Relaxed structures: WTeSe on SnS

In the stack, the two sheets are strained by up to about 3% to share a cell.

The stack (S24Se20Sn24Te20W20), relaxed in r2SCAN+rVV10:
108
Lattice="11.8731 0 0 0 17.2454 0 0 0 23.8067" pbc="T T F"
Sn 1.974 2.359 7.001
Sn 5.936 2.355 7.018
Sn 9.896 2.357 7.015
Sn 1.972 6.669 7.01
Sn 5.937 6.665 7.019
Sn 9.899 6.658 7.002
Sn 1.973 10.978 7.016
Sn 5.938 10.978 7.021
Sn 9.898 10.983 6.996
Sn 1.971 15.28 7.006
Sn 5.938 15.285 7.018
Sn 9.899 15.294 7.007
S -0.001 4.111 7.417
S 3.962 4.117 7.388
S 7.91 4.108 7.403
S 3.957 8.421 7.42
S 7.923 8.42 7.371
S 11.864 8.423 7.404
S -0.001 12.737 7.415
S 3.961 12.728 7.395
S 7.909 12.738 7.398
S 0.008 17.045 7.417
S 3.952 17.042 7.355
S 7.912 17.044 7.42
S 1.977 1.977 9.545
S 9.898 10.605 9.538
S 5.924 1.965 9.574
S 9.901 1.96 9.568
S 1.959 6.288 9.557
S 5.949 6.275 9.574
S 9.897 6.259 9.555
S 1.961 10.582 9.57
S 5.952 10.581 9.579
S 1.976 14.882 9.56
S 5.928 14.888 9.575
S 9.906 14.918 9.551
Sn 3.941 0.182 9.903
Sn 3.943 4.527 9.932
Sn 7.94 8.809 9.92
Sn 3.95 13.108 9.949
Sn 7.935 13.148 9.944
Sn 0.012 0.204 9.97
Sn 7.913 0.207 9.97
Sn 0.001 4.507 9.969
Sn 7.924 4.492 9.957
Sn 3.955 8.831 9.971
Sn 11.851 8.822 9.955
Sn 11.863 13.135 9.964
Se 10.2 0.167 13.33
Se 1.299 1.891 13.329
Se 7.238 1.894 13.331
Se 10.2 3.619 13.325
Se 1.305 5.34 13.332
Se 7.227 5.354 13.347
Se 4.27 7.059 13.336
Se 10.201 7.07 13.322
Se 1.315 8.791 13.334
Se 4.27 10.518 13.335
Se 10.202 10.513 13.325
Se 1.311 12.241 13.329
Se 10.2 13.961 13.328
Se 1.301 15.692 13.327
Se 7.235 15.683 13.332
Se 4.274 0.175 13.366
Se 4.272 3.606 13.355
Se 7.218 8.798 13.362
Se 7.222 12.231 13.351
Se 4.27 13.979 13.351
W 0.31 0.168 14.94
W 9.217 1.895 14.94
W 0.309 3.617 14.937
W 9.218 5.346 14.94
W 0.312 7.069 14.935
W 3.289 8.791 14.949
W 9.216 8.792 14.943
W 0.316 10.517 14.934
W 3.284 12.242 14.948
W 9.215 12.238 14.941
W 0.314 13.965 14.935
W 9.215 15.688 14.94
W 6.261 0.169 14.954
W 3.275 1.894 14.96
W 6.254 3.616 14.953
W 3.284 5.34 14.95
W 6.241 7.068 14.961
W 6.238 10.519 14.966
W 6.252 13.967 14.955
W 3.275 15.695 14.956
Te 4.272 0.17 16.805
Te 10.203 0.168 16.79
Te 1.289 1.894 16.797
Te 7.244 1.895 16.801
Te 4.269 3.618 16.805
Te 10.204 3.62 16.79
Te 1.295 5.343 16.789
Te 7.242 5.343 16.8
Te 4.261 7.065 16.807
Te 10.207 7.068 16.79
Te 1.298 8.792 16.787
Te 7.239 8.792 16.807
Te 4.258 10.517 16.808
Te 10.208 10.516 16.789
Te 1.297 12.241 16.788
Te 7.241 12.243 16.806
Te 4.266 13.967 16.801
Te 10.206 13.963 16.787
Te 1.291 15.69 16.796
Te 7.243 15.689 16.802
